Relaxed structures from a DFT study of the bcc Mo(110) / 3.6 N atoms per nm² / bcc Mo(110) junction

They can include metastable forms and reference structures, such as a clean host or a free molecule. Learned potentials proposed many of the starting structures, and made any amorphous part.

The stack (Mo79N2), relaxed in r2SCAN under constraints:
81
Lattice="7.7178 0 0 2.5726 7.2764 0 0 0 34" pbc="T T F"
Mo 3.859 0 6.5
Mo 1.286 0.91 6.5
Mo 6.431 1.819 6.5
Mo 3.859 2.729 6.5
Mo 1.286 3.638 6.5
Mo 6.431 4.548 6.5
Mo 3.859 5.457 6.5
Mo 9.004 6.367 6.5
Mo 0 0 8.728
Mo 5.145 0.91 8.728
Mo 2.573 1.819 8.728
Mo 7.718 2.729 8.728
Mo 5.145 3.638 8.728
Mo 2.573 4.548 8.728
Mo 7.718 5.457 8.728
Mo 5.145 6.367 8.728
Mo 6.43 4.545 10.94
Mo 9.017 6.367 10.948
Mo 3.858 0.004 10.952
Mo 1.282 0.923 10.954
Mo 6.43 1.81 10.972
Mo 3.857 2.733 10.963
Mo 1.296 3.631 10.954
Mo 3.86 5.462 10.959
Mo 7.742 5.486 13.131
Mo 5.108 6.362 13.125
Mo 0.005 0.004 13.203
Mo 5.145 0.911 13.194
Mo 2.59 1.797 13.217
Mo 7.721 2.743 13.176
Mo 5.15 3.622 13.184
Mo 2.562 4.539 13.199
Mo 6.405 5.047 15.31
Mo 1.35 0.85 15.427
Mo 6.507 1.858 15.408
Mo 3.9 2.716 15.403
Mo 1.288 3.58 15.445
Mo 3.808 5.423 15.41
Mo 8.966 6.41 15.414
N 7.071 6.539 16.436
N 7.106 3.614 16.468
Mo 5.208 0.757 17.605
Mo 5.279 3.532 17.636
Mo 5.266 6.332 17.617
Mo 2.693 1.729 17.654
Mo 2.707 4.434 17.696
Mo 2.669 7.121 17.691
Mo 7.874 5.185 17.793
Mo 7.91 2.437 17.877
Mo 4.003 2.576 19.909
Mo 6.554 4.389 19.947
Mo 4.011 5.306 19.91
Mo 9.14 6.22 19.935
Mo 6.568 7.125 19.916
Mo 1.453 0.722 19.965
Mo 6.556 1.657 19.957
Mo 1.457 3.468 19.977
Mo 5.282 0.745 22.173
Mo 2.723 1.645 22.174
Mo 7.864 2.562 22.173
Mo 5.282 3.474 22.169
Mo 2.723 4.383 22.171
Mo 7.862 5.292 22.171
Mo 5.291 6.197 22.172
Mo 2.721 7.107 22.169
Mo 1.435 0.742 24.399
Mo 6.58 1.651 24.399
Mo 4.008 2.561 24.399
Mo 1.435 3.47 24.399
Mo 6.58 4.38 24.399
Mo 4.008 5.289 24.399
Mo 9.153 6.199 24.399
Mo 6.58 7.108 24.399
Mo 5.294 0.742 26.627
Mo 2.721 1.651 26.627
Mo 7.867 2.561 26.627
Mo 5.294 3.47 26.627
Mo 2.721 4.38 26.627
Mo 7.867 5.289 26.627
Mo 5.294 6.199 26.627
Mo 2.721 7.108 26.627

The stack (Mo79N2), relaxed in r2SCAN under constraints:
81
Lattice="7.7178 0 0 2.5726 7.2764 0 0 0 34" pbc="T T F"
Mo 3.859 0 6.5
Mo 1.286 0.91 6.5
Mo 6.431 1.819 6.5
Mo 3.859 2.729 6.5
Mo 1.286 3.638 6.5
Mo 6.431 4.548 6.5
Mo 3.859 5.457 6.5
Mo 9.004 6.367 6.5
Mo 0 0 8.728
Mo 5.145 0.91 8.728
Mo 2.573 1.819 8.728
Mo 7.718 2.729 8.728
Mo 5.145 3.638 8.728
Mo 2.573 4.548 8.728
Mo 7.718 5.457 8.728
Mo 5.145 6.367 8.728
Mo 6.421 1.824 10.94
Mo 3.857 2.711 10.934
Mo 3.861 5.462 10.942
Mo 1.28 0.908 10.952
Mo 8.994 3.641 10.963
Mo 6.44 4.555 10.956
Mo 8.999 6.372 10.958
Mo 6.428 7.256 10.989
Mo 7.725 0.025 13.139
Mo 5.143 3.644 13.13
Mo 2.589 4.509 13.098
Mo 5.142 0.944 13.181
Mo 2.572 1.816 13.2
Mo 7.69 2.721 13.173
Mo 5.115 6.354 13.219
Mo 7.776 5.496 13.315
Mo 1.301 0.919 15.399
Mo 6.395 1.754 15.415
Mo 3.777 2.846 15.405
Mo 8.872 3.572 15.395
Mo 6.179 4.467 15.418
N 7.977 5.585 15.395
Mo 2.518 5.857 15.432
Mo 6.52 7.259 15.393
N 4.228 4.767 16.257
Mo 7.783 5.451 17.506
Mo 5.048 6.288 17.511
Mo 5.115 0.887 17.64
Mo 2.555 1.764 17.623
Mo 7.692 2.699 17.646
Mo 7.68 0.033 17.694
Mo 2.591 4.472 17.71
Mo 5.164 3.535 17.751
Mo 6.413 7.209 19.836
Mo 1.275 0.854 19.86
Mo 6.415 1.764 19.903
Mo 3.841 2.66 19.89
Mo 8.981 3.591 19.869
Mo 6.422 4.516 19.862
Mo 3.849 5.413 19.887
Mo 8.985 6.315 19.862
Mo 5.134 0.85 22.101
Mo 2.563 1.764 22.098
Mo 7.703 2.673 22.098
Mo 5.134 3.586 22.107
Mo 2.556 4.496 22.106
Mo 7.709 5.407 22.1
Mo 5.134 6.317 22.097
Mo 2.565 7.223 22.107
Mo 1.273 0.854 24.329
Mo 6.418 1.764 24.329
Mo 3.845 2.673 24.329
Mo 1.273 3.583 24.329
Mo 6.418 4.492 24.329
Mo 3.845 5.402 24.329
Mo 8.99 6.311 24.329
Mo 6.418 7.221 24.329
Mo 5.131 0.854 26.557
Mo 2.559 1.764 26.557
Mo 7.704 2.673 26.557
Mo 5.131 3.583 26.557
Mo 2.559 4.492 26.557
Mo 7.704 5.402 26.557
Mo 5.131 6.311 26.557
Mo 2.559 7.221 26.557

One of the parted halves (Mo40N2), relaxed in r2SCAN with the first 16 atoms held:
42
Lattice="7.7178 0 0 2.5726 7.2764 0 0 0 34" pbc="T T F"
Mo 3.859 0 6.5
Mo 1.286 0.91 6.5
Mo 6.431 1.819 6.5
Mo 3.859 2.729 6.5
Mo 1.286 3.638 6.5
Mo 6.431 4.548 6.5
Mo 3.859 5.457 6.5
Mo 9.004 6.367 6.5
Mo 0 0 8.728
Mo 5.145 0.91 8.728
Mo 2.573 1.819 8.728
Mo 7.718 2.729 8.728
Mo 5.145 3.638 8.728
Mo 2.573 4.548 8.728
Mo 7.718 5.457 8.728
Mo 5.145 6.367 8.728
Mo 3.86 0.001 10.939
Mo 9.001 3.637 10.94
Mo 1.288 0.91 10.962
Mo 6.427 1.824 10.968
Mo 3.86 2.727 10.951
Mo 6.432 4.548 10.95
Mo 3.862 5.451 10.962
Mo 9.003 6.365 10.962
Mo 2.6 1.844 13.131
Mo 7.687 5.44 13.133
Mo 7.716 0.003 13.164
Mo 5.153 0.898 13.243
Mo 7.723 2.716 13.24
Mo 5.139 3.649 13.216
Mo 2.556 4.551 13.21
Mo 5.146 6.383 13.212
Mo 1.277 3.612 15.309
Mo 3.725 5.643 15.338
Mo 6.458 7.274 15.307
Mo 1.478 1.025 15.369
Mo 3.942 2.779 15.402
Mo 6.362 4.482 15.4
Mo 8.831 6.222 15.371
Mo 6.595 1.587 15.553
N 2.586 7.257 16.276
N 5.573 3.031 16.448

One of the parted halves (Mo40N2), relaxed in r2SCAN with the first 16 atoms held:
42
Lattice="7.7178 0 0 2.5726 7.2764 0 0 0 34" pbc="T T F"
Mo 1.509 0.581 24.536
Mo 6.654 1.49 24.536
Mo 4.082 2.4 24.536
Mo 1.509 3.31 24.536
Mo 6.654 4.219 24.536
Mo 4.082 5.129 24.536
Mo 9.227 6.038 24.536
Mo 6.654 6.948 24.536
Mo 5.368 0.581 26.764
Mo 2.795 1.49 26.764
Mo 7.94 2.4 26.764
Mo 5.368 3.31 26.764
Mo 2.795 4.219 26.764
Mo 7.94 5.129 26.764
Mo 5.368 6.038 26.764
Mo 2.795 6.948 26.764
N 1.941 5.43 16.817
N 4.099 2.38 16.987
Mo 2.961 3.987 17.711
Mo 5.235 0.766 17.925
Mo 2.625 1.347 17.892
Mo 5.563 3.425 17.895
Mo 8.026 5.18 17.862
Mo 2.73 6.882 17.864
Mo 7.969 2.398 17.956
Mo 5.361 6.012 17.954
Mo 1.519 3.298 20.02
Mo 4.089 5.116 20.023
Mo 9.222 6.05 20.047
Mo 1.48 0.564 20.131
Mo 6.656 1.507 20.051
Mo 4.081 2.404 20.1
Mo 6.684 4.245 20.132
Mo 6.639 6.951 20.054
Mo 5.372 0.574 22.302
Mo 2.796 1.489 22.302
Mo 7.942 2.401 22.325
Mo 5.371 3.31 22.302
Mo 2.792 4.224 22.296
Mo 7.943 5.128 22.313
Mo 5.365 6.037 22.324
Mo 2.797 6.948 22.313

One of the parted halves (Mo40N), relaxed in r2SCAN with the first 16 atoms held:
41
Lattice="7.7178 0 0 2.5726 7.2764 0 0 0 34" pbc="T T F"
Mo 3.859 0 6.5
Mo 1.286 0.91 6.5
Mo 6.431 1.819 6.5
Mo 3.859 2.729 6.5
Mo 1.286 3.638 6.5
Mo 6.431 4.548 6.5
Mo 3.859 5.457 6.5
Mo 9.004 6.367 6.5
Mo 0 0 8.728
Mo 5.145 0.91 8.728
Mo 2.573 1.819 8.728
Mo 7.718 2.729 8.728
Mo 5.145 3.638 8.728
Mo 2.573 4.548 8.728
Mo 7.718 5.457 8.728
Mo 5.145 6.367 8.728
Mo 1.286 0.91 10.947
Mo 6.431 4.548 10.947
Mo 6.435 1.818 10.963
Mo 3.857 2.73 10.958
Mo 9 3.637 10.956
Mo 3.861 5.463 10.954
Mo 9.006 6.362 10.957
Mo 6.433 7.273 10.963
Mo 0.006 0 13.209
Mo 5.143 0.913 13.187
Mo 2.56 1.82 13.213
Mo 7.7 2.724 13.167
Mo 5.147 3.651 13.212
Mo 2.572 4.55 13.203
Mo 7.713 5.451 13.211
Mo 5.156 6.382 13.167
Mo 1.292 0.908 15.31
Mo 6.444 1.835 15.328
Mo 6.43 4.546 15.311
Mo 8.942 6.457 15.311
Mo 6.407 7.265 15.332
Mo 3.914 2.656 15.381
Mo 1.321 3.661 15.395
Mo 3.821 5.43 15.396
N 2.901 4.079 16.471

One of the parted halves (Mo40N), relaxed in r2SCAN with the first 16 atoms held:
41
Lattice="7.7178 0 0 2.5726 7.2764 0 0 0 34" pbc="T T F"
Mo 1.509 0.581 24.536
Mo 6.654 1.49 24.536
Mo 4.082 2.4 24.536
Mo 1.509 3.31 24.536
Mo 6.654 4.219 24.536
Mo 4.082 5.129 24.536
Mo 9.227 6.038 24.536
Mo 6.654 6.948 24.536
Mo 5.368 0.581 26.764
Mo 2.795 1.49 26.764
Mo 7.94 2.4 26.764
Mo 5.368 3.31 26.764
Mo 2.795 4.219 26.764
Mo 7.94 5.129 26.764
Mo 5.368 6.038 26.764
Mo 2.795 6.948 26.764
N 6.983 1.022 16.792
Mo 5.403 0.605 17.869
Mo 7.902 2.374 17.869
Mo 2.77 4.209 17.932
Mo 5.38 6.056 17.935
Mo 2.851 6.876 17.882
Mo 2.794 1.49 17.953
Mo 5.306 3.401 17.954
Mo 7.946 5.128 17.953
Mo 1.511 0.594 20.052
Mo 6.653 1.494 20.062
Mo 4.076 2.394 20.053
Mo 1.52 3.326 20.096
Mo 6.66 4.22 20.054
Mo 4.079 5.133 20.076
Mo 9.214 6.04 20.051
Mo 6.636 6.944 20.096
Mo 5.363 0.58 22.308
Mo 2.794 1.491 22.316
Mo 7.942 2.406 22.309
Mo 5.37 3.306 22.307
Mo 2.796 4.216 22.3
Mo 7.94 5.129 22.316
Mo 5.371 6.037 22.301
Mo 2.794 6.95 22.306

One of the parted halves (Mo40), relaxed in r2SCAN with the first 16 atoms held:
40
Lattice="7.7178 0 0 2.5726 7.2764 0 0 0 34" pbc="T T F"
Mo 1.509 0.581 24.536
Mo 6.654 1.49 24.536
Mo 4.082 2.4 24.536
Mo 1.509 3.31 24.536
Mo 6.654 4.219 24.536
Mo 4.082 5.129 24.536
Mo 9.227 6.038 24.536
Mo 6.654 6.948 24.536
Mo 5.368 0.581 26.764
Mo 2.795 1.49 26.764
Mo 7.94 2.4 26.764
Mo 5.368 3.31 26.764
Mo 2.795 4.219 26.764
Mo 7.94 5.129 26.764
Mo 5.368 6.038 26.764
Mo 2.795 6.948 26.764
Mo 5.367 0.581 17.949
Mo 2.795 1.49 17.949
Mo 7.939 2.4 17.948
Mo 5.368 3.309 17.949
Mo 2.794 4.219 17.949
Mo 7.94 5.129 17.949
Mo 5.367 6.038 17.948
Mo 2.795 6.948 17.948
Mo 1.509 0.581 20.064
Mo 6.653 1.49 20.065
Mo 4.081 2.4 20.064
Mo 1.508 3.309 20.064
Mo 6.654 4.219 20.064
Mo 4.081 5.128 20.064
Mo 9.227 6.038 20.065
Mo 6.653 6.947 20.064
Mo 5.367 0.58 22.306
Mo 2.796 1.491 22.306
Mo 7.94 2.399 22.306
Mo 5.368 3.31 22.306
Mo 2.794 4.219 22.306
Mo 7.941 5.129 22.306
Mo 5.367 6.038 22.306
Mo 2.795 6.948 22.306

One of the parted halves (Mo40N2), relaxed in r2SCAN with the first 16 atoms held:
42
Lattice="7.7178 0 0 2.5726 7.2764 0 0 0 34" pbc="T T F"
Mo 1.509 0.581 24.536
Mo 6.654 1.49 24.536
Mo 4.082 2.4 24.536
Mo 1.509 3.31 24.536
Mo 6.654 4.219 24.536
Mo 4.082 5.129 24.536
Mo 9.227 6.038 24.536
Mo 6.654 6.948 24.536
Mo 5.368 0.581 26.764
Mo 2.795 1.49 26.764
Mo 7.94 2.4 26.764
Mo 5.368 3.31 26.764
Mo 2.795 4.219 26.764
Mo 7.94 5.129 26.764
Mo 5.368 6.038 26.764
Mo 2.795 6.948 26.764
N 7.09 0.878 16.817
N 4.104 5.102 16.986
Mo 2.966 6.711 17.71
Mo 5.457 0.629 17.861
Mo 7.878 2.33 17.863
Mo 5.239 3.489 17.924
Mo 2.629 4.071 17.893
Mo 5.566 6.149 17.895
Mo 2.792 1.461 17.954
Mo 7.972 5.124 17.956
Mo 1.518 0.566 20.023
Mo 6.652 1.5 20.047
Mo 9.239 6.024 20.02
Mo 4.069 2.401 20.054
Mo 1.482 3.29 20.131
Mo 6.659 4.233 20.051
Mo 4.084 5.13 20.1
Mo 6.686 6.971 20.132
Mo 5.372 0.579 22.313
Mo 2.794 1.488 22.324
Mo 7.943 2.399 22.313
Mo 5.373 3.302 22.302
Mo 2.797 4.217 22.302
Mo 7.943 5.129 22.325
Mo 5.372 6.038 22.302
Mo 2.793 6.951 22.296

One of the parted halves (Mo40N), relaxed in r2SCAN with the first 16 atoms held:
41
Lattice="7.7178 0 0 2.5726 7.2764 0 0 0 34" pbc="T T F"
Mo 3.859 0 6.5
Mo 1.286 0.91 6.5
Mo 6.431 1.819 6.5
Mo 3.859 2.729 6.5
Mo 1.286 3.638 6.5
Mo 6.431 4.548 6.5
Mo 3.859 5.457 6.5
Mo 9.004 6.367 6.5
Mo 0 0 8.728
Mo 5.145 0.91 8.728
Mo 2.573 1.819 8.728
Mo 7.718 2.729 8.728
Mo 5.145 3.638 8.728
Mo 2.573 4.548 8.728
Mo 7.718 5.457 8.728
Mo 5.145 6.367 8.728
Mo 3.858 0 10.947
Mo 1.286 3.638 10.947
Mo 1.288 0.915 10.954
Mo 6.433 1.815 10.957
Mo 3.86 2.726 10.963
Mo 6.435 4.547 10.963
Mo 3.857 5.459 10.958
Mo 8.999 6.366 10.956
Mo 7.717 0.002 13.202
Mo 5.14 0.903 13.211
Mo 2.583 1.836 13.167
Mo 7.724 2.729 13.209
Mo 5.143 3.641 13.187
Mo 2.56 4.548 13.212
Mo 7.699 5.454 13.167
Mo 5.147 6.379 13.211
Mo 3.856 0 15.311
Mo 6.369 1.909 15.31
Mo 3.833 2.719 15.332
Mo 1.291 3.638 15.31
Mo 6.443 4.566 15.329
Mo 1.248 0.883 15.395
Mo 3.915 5.383 15.381
Mo 9.039 6.39 15.395
N 2.903 6.806 16.469

One of the parted halves (Mo40N), relaxed in r2SCAN with the first 16 atoms held:
41
Lattice="7.7178 0 0 2.5726 7.2764 0 0 0 34" pbc="T T F"
Mo 1.509 0.581 24.536
Mo 6.654 1.49 24.536
Mo 4.082 2.4 24.536
Mo 1.509 3.31 24.536
Mo 6.654 4.219 24.536
Mo 4.082 5.129 24.536
Mo 9.227 6.038 24.536
Mo 6.654 6.948 24.536
Mo 5.368 0.581 26.764
Mo 2.795 1.49 26.764
Mo 7.94 2.4 26.764
Mo 5.368 3.31 26.764
Mo 2.795 4.219 26.764
Mo 7.94 5.129 26.764
Mo 5.368 6.038 26.764
Mo 2.795 6.948 26.764
N 4.41 4.659 16.792
Mo 5.342 0.57 17.932
Mo 7.952 2.417 17.935
Mo 5.422 3.237 17.882
Mo 2.83 4.243 17.869
Mo 5.329 6.011 17.868
Mo 2.8 1.489 17.953
Mo 7.939 5.127 17.953
Mo 2.732 7.038 17.954
Mo 1.514 0.581 20.054
Mo 6.651 1.494 20.077
Mo 4.069 2.401 20.051
Mo 1.491 3.305 20.097
Mo 6.656 4.232 20.052
Mo 4.08 5.131 20.062
Mo 9.221 6.032 20.053
Mo 6.665 6.964 20.096
Mo 5.369 0.578 22.3
Mo 2.795 1.491 22.316
Mo 7.943 2.399 22.301
Mo 5.366 3.311 22.306
Mo 2.79 4.218 22.308
Mo 7.939 5.129 22.316
Mo 5.369 6.043 22.309
Mo 2.797 6.943 22.307
